Relaxed structures from a DFT study of these cases:
- MoCl5 adsorbed on a full inhibitor layer of benzotriazole (bound by benzotriazole → C6H5N3*; 2.0 per nm²) on bare Mo(110)
- the reaction MoCl5 → MoCl4* + Cl* at a full inhibitor layer of benzotriazole (bound by benzotriazole → C6H5N3*; 2.0 per nm²) on bare Mo(110)
- the reaction MoCl5 → MoCl4* + Cl* at a full inhibitor layer of benzotriazole (bound by benzotriazole → C6H5N3*; 2.0 per nm²), less one molecule per cell, on bare Mo(110)

They can include metastable forms and reference structures, such as a clean host or a free molecule. Learned potentials proposed many of the starting structures, and made any amorphous part.

A slab (C12H10Mo88N6), relaxed in r2SCAN+rVV10 with the first 44 atoms held:
116
Lattice="12.9631 0 0 -6.1003 11.8623 0 0 0 22.5" pbc="T T F"
Mo 6.482 0 6
Mo 9.15 0.539 6
Mo 11.819 1.078 6
Mo 1.525 1.618 6
Mo 4.194 2.157 6
Mo 6.863 2.696 6
Mo 9.532 3.235 6
Mo -0.762 3.774 6
Mo 1.906 4.314 6
Mo 4.575 4.853 6
Mo 7.244 5.392 6
Mo -3.05 5.931 6
Mo -0.381 6.47 6
Mo 2.288 7.01 6
Mo 4.957 7.549 6
Mo 7.625 8.088 6
Mo -2.669 8.627 6
Mo 0 9.166 6
Mo 2.669 9.706 6
Mo 5.338 10.245 6
Mo -4.957 10.784 6
Mo -2.288 11.323 6
Mo 0 0 8.223
Mo 2.669 0.539 8.223
Mo 5.338 1.078 8.223
Mo 8.007 1.618 8.223
Mo 10.676 2.157 8.223
Mo 0.381 2.696 8.223
Mo 3.05 3.235 8.223
Mo 5.719 3.774 8.223
Mo 8.388 4.314 8.223
Mo -1.906 4.853 8.223
Mo 0.763 5.392 8.223
Mo 3.431 5.931 8.223
Mo 6.1 6.47 8.223
Mo 8.769 7.01 8.223
Mo -1.525 7.549 8.223
Mo 1.144 8.088 8.223
Mo 3.813 8.627 8.223
Mo 6.482 9.166 8.223
Mo -3.813 9.706 8.223
Mo -1.144 10.245 8.223
Mo 1.525 10.784 8.223
Mo 4.194 11.323 8.223
Mo 6.503 0.015 10.429
Mo 1.507 1.628 10.428
Mo 9.547 3.23 10.434
Mo 7.245 5.357 10.442
Mo 2.304 7.03 10.434
Mo 4.921 7.58 10.447
Mo -2.316 11.353 10.437
Mo 9.181 0.545 10.465
Mo 11.833 1.08 10.456
Mo 4.184 2.161 10.486
Mo 6.889 2.692 10.463
Mo -0.774 3.779 10.461
Mo 1.92 4.314 10.479
Mo 4.574 4.837 10.457
Mo -3.046 5.931 10.489
Mo -0.338 6.46 10.451
Mo 7.642 8.105 10.46
Mo -2.656 8.612 10.456
Mo 0.02 9.134 10.463
Mo 2.658 9.717 10.469
Mo 5.323 10.25 10.457
Mo -4.959 10.797 10.466
Mo 6.126 6.532 12.456
Mo -1.065 10.318 12.453
Mo 0.031 0.014 12.584
Mo 8.048 1.692 12.585
Mo 10.653 2.188 12.607
Mo 0.369 2.667 12.59
Mo 2.945 3.16 12.636
Mo -1.916 4.853 12.577
Mo 0.733 5.411 12.571
Mo 8.743 7.015 12.649
Mo 1.598 10.869 12.594
Mo 4.23 11.359 12.596
Mo 2.738 0.499 12.746
Mo 5.422 1.116 12.707
Mo 8.303 4.357 12.735
Mo 3.384 5.9 12.672
Mo 1.097 8.117 12.704
Mo 3.837 8.597 12.708
Mo 6.483 9.215 12.745
Mo -3.777 9.69 12.664
Mo 5.699 3.778 12.762
Mo -1.488 7.548 12.77
N 4.093 4.246 13.926
N -3.035 8.087 13.922
N 6.77 4.79 14.375
N -0.373 8.564 14.357
C -0.049 11.026 14.493
C 6.178 6.093 14.601
C 7.035 7.255 14.578
C -0.93 9.875 14.59
N 3.76 5.371 14.682
C 4.755 6.342 14.693
N -3.36 9.201 14.69
C -2.346 10.157 14.691
H 1.016 10.795 14.727
C 5.599 0.507 14.865
H 8.078 7.046 14.852
C 4.231 7.701 14.899
C 6.545 8.596 14.883
C -2.839 11.527 14.903
C 4.195 0.737 14.996
C 5.131 8.795 14.988
H 6.783 4.225 15.223
H -0.362 7.992 15.201
H 6.292 1.167 15.374
H 3.865 1.677 15.423
H 3.266 7.761 15.388
H 7.229 9.292 15.355
H 4.777 9.725 15.415
H -3.79 11.614 15.417

A slab (C12Cl5H10Mo89N6), relaxed in r2SCAN+rVV10 with the first 44 atoms held:
122
Lattice="12.9631 0 0 -6.1003 11.8623 0 0 0 25" pbc="T T F"
Mo 6.482 0 6
Mo 9.15 0.539 6
Mo 11.819 1.078 6
Mo 1.525 1.618 6
Mo 4.194 2.157 6
Mo 6.863 2.696 6
Mo 9.532 3.235 6
Mo -0.762 3.774 6
Mo 1.906 4.314 6
Mo 4.575 4.853 6
Mo 7.244 5.392 6
Mo -3.05 5.931 6
Mo -0.381 6.47 6
Mo 2.288 7.01 6
Mo 4.957 7.549 6
Mo 7.625 8.088 6
Mo -2.669 8.627 6
Mo 0 9.166 6
Mo 2.669 9.706 6
Mo 5.338 10.245 6
Mo -4.957 10.784 6
Mo -2.288 11.323 6
Mo 0 0 8.223
Mo 2.669 0.539 8.223
Mo 5.338 1.078 8.223
Mo 8.007 1.618 8.223
Mo 10.676 2.157 8.223
Mo 0.381 2.696 8.223
Mo 3.05 3.235 8.223
Mo 5.719 3.774 8.223
Mo 8.388 4.314 8.223
Mo -1.906 4.853 8.223
Mo 0.763 5.392 8.223
Mo 3.431 5.931 8.223
Mo 6.1 6.47 8.223
Mo 8.769 7.01 8.223
Mo -1.525 7.549 8.223
Mo 1.144 8.088 8.223
Mo 3.813 8.627 8.223
Mo 6.482 9.166 8.223
Mo -3.813 9.706 8.223
Mo -1.144 10.245 8.223
Mo 1.525 10.784 8.223
Mo 4.194 11.323 8.223
Mo 6.511 0.021 10.428
Mo 9.179 0.541 10.448
Mo 1.509 1.611 10.428
Mo 9.536 3.23 10.45
Mo -0.76 3.81 10.447
Mo 7.233 5.356 10.439
Mo 9.901 5.95 10.448
Mo -0.356 6.46 10.439
Mo 2.297 7.019 10.441
Mo 4.927 7.575 10.437
Mo -2.655 8.626 10.442
Mo 2.676 9.715 10.449
Mo 5.329 10.24 10.433
Mo -2.297 11.35 10.436
Mo 11.826 1.092 10.489
Mo 4.18 2.151 10.493
Mo 6.886 2.7 10.456
Mo 1.911 4.297 10.491
Mo 4.568 4.831 10.463
Mo 7.644 8.114 10.451
Mo 0.025 9.13 10.458
Mo -4.951 10.815 10.492
Mo 6.142 6.542 12.451
Mo -1.074 10.308 12.46
Mo 8.036 1.643 12.613
Mo 10.697 2.197 12.617
Mo 3.017 3.189 12.61
Mo -1.94 4.935 12.589
Mo 8.733 7.053 12.6
Mo 1.567 10.819 12.558
Mo 4.171 11.35 12.628
Mo 6.846 11.797 12.59
Mo 5.427 1.114 12.713
Mo 0.305 2.765 12.736
Mo 0.786 5.417 12.701
Mo 3.457 5.907 12.652
Mo -1.483 7.554 12.747
Mo 1.123 8.133 12.665
Mo 3.852 8.618 12.7
Mo 6.489 9.206 12.733
Mo -3.738 9.676 12.666
Mo 5.725 3.766 12.779
Mo 8.3 4.372 12.771
Mo 2.775 0.48 12.863
N 4.141 4.249 13.934
N -3.016 8.065 13.918
N -0.325 8.505 14.318
N 6.757 4.799 14.377
Cl 0.921 1.147 14.496
C 0.045 10.942 14.494
Cl 9.639 1.008 14.585
Mo -0.713 4.258 14.631
C 6.196 6.112 14.596
C 7.054 7.273 14.592
C -0.854 9.808 14.594
N 3.802 5.381 14.656
C 4.78 6.361 14.684
N -3.305 9.177 14.702
C -2.256 10.1 14.709
H 1.103 10.675 14.714
Cl 9.805 4.381 14.849
C 5.735 0.439 14.85
H 8.095 7.08 14.871
C 4.24 7.711 14.894
C 6.55 8.609 14.884
C -2.708 11.469 14.949
C 4.333 0.686 14.998
C 5.138 8.808 14.987
H -0.259 7.905 15.143
H 6.849 4.269 15.243
Cl 0.977 5.777 15.22
H 7.23 9.32 15.341
H 6.442 1.077 15.368
H 3.28 7.76 15.395
H 4.784 9.737 15.415
H 4.025 1.615 15.463
H -3.592 11.531 15.57
Cl -0.707 3.033 16.646
